Relaxed structures: R-3m RbSmO2(0001) on I41/amd NbBO4(100)

6 cells of RbSmO2(0001) on 2 of NbBO4(100), with [1-100] along [010]; the film is strained by +2.3% and +0.5% in the plane and −0.6% along its normal. The learned potential PET-MAD placed the film on the substrate, for up to three pairs of terminations. DFT then relaxed up to 6 Å on each side of the interface, with the rest of the substrate held and the rest of the film rigid, and the same atoms of each slab alone.

The interface (24 B, 24 Nb, 132 O, 18 Rb and 18 Sm atoms), relaxed in r2SCAN+rVV10:
216
Lattice="0 6.2162 0 -10.9643 0 0 0 0 53.76" pbc="T T F"
O -5.769 0 7.328
O -0.287 0 7.328
O -6.566 3.107 7.329
O -1.083 3.107 7.329
O -7.841 1.085 8.278
O -2.359 1.085 8.278
O -9.975 2.02 8.278
O -4.492 2.02 8.278
B -5.503 3.105 8.297
B -0.021 3.105 8.297
O -9.976 4.192 8.276
O -4.494 4.192 8.276
O -7.841 5.128 8.276
O -2.359 5.128 8.276
B -6.832 6.214 8.298
B -1.349 6.214 8.298
Nb -8.135 3.107 8.452
Nb -2.653 3.107 8.452
Nb -9.681 6.213 8.451
Nb -4.199 6.213 8.451
O -6.385 3.106 9.556
O -0.903 3.106 9.556
O -5.949 6.214 9.554
O -0.467 6.214 9.554
O -8.618 3.109 10.411
O -3.136 3.109 10.411
O -9.196 6.215 10.411
O -3.714 6.215 10.411
Nb -5.493 0 11.529
Nb -0.011 0 11.529
O -7.276 1.111 11.537
O -1.794 1.111 11.537
O -10.539 1.996 11.538
O -5.057 1.996 11.538
B -9.589 3.107 11.533
Nb -6.841 3.108 11.53
B -4.107 3.107 11.533
Nb -1.359 3.108 11.53
O -10.54 4.22 11.538
O -5.058 4.22 11.538
O -7.276 5.104 11.538
O -1.794 5.104 11.538
B -8.228 6.215 11.533
B -2.746 6.215 11.533
O -9.182 0 12.64
O -3.699 0 12.64
O -8.635 3.108 12.64
O -3.153 3.108 12.64
O -5.894 0 13.526
O -0.412 0 13.526
O -6.44 3.108 13.526
O -0.958 3.108 13.526
Nb -9.594 0 14.637
B -6.853 0 14.637
Nb -4.112 0 14.637
B -1.371 0 14.637
O -7.811 1.111 14.637
O -2.329 1.111 14.637
O -10.006 1.997 14.637
O -4.524 1.997 14.637
Nb -8.223 3.108 14.637
B -5.482 3.108 14.637
Nb -2.741 3.108 14.637
B 0 3.108 14.637
O -10.006 4.219 14.637
O -4.524 4.219 14.637
O -7.811 5.105 14.637
O -2.329 5.105 14.637
O -5.894 0 15.748
O -0.412 0 15.748
O -6.44 3.108 15.748
O -0.958 3.108 15.748
O -9.182 0 16.634
O -3.699 0 16.634
O -8.635 3.108 16.634
O -3.153 3.108 16.634
B -8.223 0 17.745
Nb -5.482 0 17.745
B -2.741 0 17.745
Nb 0 0 17.745
O -7.265 1.111 17.745
O -1.783 1.111 17.745
O -10.552 1.997 17.745
O -5.07 1.997 17.745
B -9.594 3.108 17.745
Nb -6.853 3.108 17.745
B -4.112 3.108 17.745
Nb -1.371 3.108 17.745
O -10.552 4.219 17.745
O -5.07 4.219 17.745
O -7.265 5.105 17.745
O -1.783 5.105 17.745
O -9.182 0 18.857
O -3.699 0 18.857
O -8.635 3.108 18.857
O -3.153 3.108 18.857
O -5.894 0 19.742
O -0.412 0 19.742
O -6.44 3.108 19.742
O -0.958 3.108 19.742
Nb -8.24 3.106 20.848
B -5.486 3.107 20.842
Nb -2.758 3.107 20.846
B -0.002 3.106 20.842
O -10.017 4.216 20.85
O -4.536 4.217 20.847
O -7.8 5.102 20.85
O -2.317 5.102 20.848
B -6.849 6.213 20.845
Nb -4.096 6.213 20.85
B -1.367 6.213 20.844
O -7.799 1.11 20.86
O -2.316 1.11 20.86
O -10.018 1.993 20.857
O -4.537 1.993 20.856
Nb -9.577 6.213 20.85
O -6.463 3.112 21.976
O -0.979 3.111 21.976
O -5.873 6.205 21.978
O -0.39 6.203 21.977
O -3.217 3.117 22.841
O -3.638 6.19 22.848
O -8.699 3.112 22.853
O -9.12 6.197 22.852
Nb -6.923 3.092 23.922
Nb -1.44 3.091 23.918
Nb -10.895 6.211 23.928
Nb -5.414 6.21 23.928
O -7.233 1.076 24.125
O -1.748 1.074 24.106
O -10.587 2.014 24.123
O -5.107 2.011 24.103
B -9.565 3.099 24.091
B -4.087 3.094 24.076
B -8.253 6.206 24.093
B -2.77 6.206 24.085
O -10.599 4.175 24.159
O -5.116 4.173 24.157
O -7.22 5.129 24.158
O -1.74 5.127 24.164
O -8.51 3.108 25.079
O -3.029 3.085 25.057
O -9.312 6.198 25.075
O -3.828 6.204 25.07
Rb -10.208 4.407 27.53
Rb -3.023 4.564 27.536
Rb -6.685 4.449 27.589
O -8.468 5.517 29.441
O -4.845 5.534 29.442
O -1.156 5.537 29.427
O -10.297 2.583 29.574
O -6.656 2.59 29.572
O -3 2.588 29.572
Sm -10.306 0.442 30.503
Sm -6.651 0.447 30.523
Sm -2.996 0.452 30.511
Sm -8.48 3.529 30.694
Sm -4.821 3.536 30.672
Sm -1.168 3.537 30.653
O -4.821 1.418 31.744
O -1.171 1.417 31.734
O -8.479 1.412 31.751
O -10.31 4.616 31.815
O -6.65 4.614 31.826
O -2.994 4.621 31.807
Rb -10.306 2.496 33.827
Rb -6.651 2.496 33.827
Rb -2.997 2.496 33.827
Rb -8.479 5.604 33.827
Rb -4.824 5.604 33.827
Rb -1.169 5.604 33.827
O -10.306 0.421 35.894
O -6.651 0.421 35.894
O -2.996 0.421 35.894
O -8.479 3.529 35.894
O -4.824 3.529 35.894
O -1.169 3.529 35.894
Sm -8.479 1.46 37.06
Sm -4.824 1.46 37.06
Sm -1.169 1.46 37.06
Sm -10.306 4.568 37.06
Sm -6.651 4.568 37.06
Sm -2.996 4.568 37.06
O -10.306 2.499 38.226
O -6.651 2.499 38.226
O -2.996 2.499 38.226
O -8.479 5.607 38.226
O -4.824 5.607 38.226
O -1.169 5.607 38.226
Rb -10.306 0.424 40.293
Rb -6.651 0.424 40.293
Rb -2.997 0.424 40.293
Rb -8.479 3.532 40.293
Rb -4.824 3.532 40.293
Rb -1.169 3.532 40.293
O -10.312 4.521 42.319
O -6.657 4.521 42.319
O -3.002 4.521 42.319
O -8.484 1.491 42.372
O -4.829 1.491 42.372
O -1.175 1.491 42.372
Sm -8.486 5.611 43.399
Sm -4.831 5.611 43.399
Sm -1.176 5.611 43.399
Sm -10.316 2.467 43.521
Sm -6.661 2.467 43.521
Sm -3.006 2.467 43.521
O -10.311 0.357 44.462
O -6.657 0.357 44.462
O -3.002 0.357 44.462
O -8.481 3.606 44.591
O -4.827 3.606 44.591
O -1.172 3.606 44.591
Rb -10.306 4.69 46.388
Rb -6.651 4.69 46.388
Rb -2.996 4.69 46.388

The strained slab of R-3m RbSmO2(0001) alone (36 O, 18 Rb and 18 Sm atoms), relaxed in r2SCAN+rVV10:
72
Lattice="0 6.2162 0 -10.9643 0 0 0 0 32" pbc="T T F"
Rb -10.319 4.39 6.613
Rb -6.665 4.39 6.614
Rb -3.01 4.39 6.613
O -8.493 5.469 8.328
O -4.836 5.468 8.329
O -1.182 5.469 8.328
O -10.318 2.542 8.485
O -6.663 2.541 8.485
O -3.009 2.542 8.485
Sm -10.319 0.411 9.461
Sm -6.664 0.412 9.462
Sm -3.009 0.411 9.462
Sm -8.492 3.491 9.631
Sm -4.837 3.491 9.63
Sm -1.183 3.49 9.631
O -8.491 1.365 10.665
O -4.837 1.365 10.665
O -1.183 1.365 10.664
O -10.319 4.581 10.74
O -6.665 4.581 10.74
O -3.009 4.58 10.74
Rb -10.319 2.455 12.768
Rb -6.664 2.455 12.768
Rb -3.009 2.455 12.768
Rb -8.491 5.563 12.768
Rb -4.836 5.563 12.768
Rb -1.182 5.563 12.768
O -10.318 0.38 14.835
O -6.664 0.38 14.835
O -3.009 0.38 14.835
O -8.491 3.488 14.835
O -4.836 3.488 14.835
O -1.181 3.488 14.835
Sm -8.491 1.419 16.001
Sm -4.836 1.419 16.001
Sm -1.181 1.419 16.001
Sm -10.318 4.527 16.001
Sm -6.664 4.527 16.001
Sm -3.009 4.527 16.001
O -10.318 2.458 17.167
O -6.664 2.458 17.167
O -3.009 2.458 17.167
O -8.491 5.566 17.167
O -4.836 5.566 17.167
O -1.181 5.566 17.167
Rb -10.319 0.383 19.234
Rb -6.664 0.383 19.234
Rb -3.009 0.383 19.234
Rb -8.491 3.491 19.234
Rb -4.836 3.491 19.234
Rb -1.182 3.491 19.234
O -8.496 1.45 21.313
O -4.842 1.45 21.313
O -1.187 1.45 21.313
O -10.324 4.48 21.261
O -6.67 4.48 21.261
O -3.015 4.48 21.261
Sm -8.498 5.57 22.34
Sm -4.843 5.57 22.34
Sm -1.188 5.57 22.34
Sm -10.328 2.426 22.462
Sm -6.674 2.426 22.462
Sm -3.019 2.426 22.462
O -10.324 0.315 23.403
O -6.669 0.315 23.403
O -3.014 0.315 23.403
O -8.494 3.565 23.532
O -4.839 3.565 23.532
O -1.184 3.565 23.532
Rb -10.318 4.648 25.329
Rb -6.664 4.648 25.329
Rb -3.009 4.648 25.329
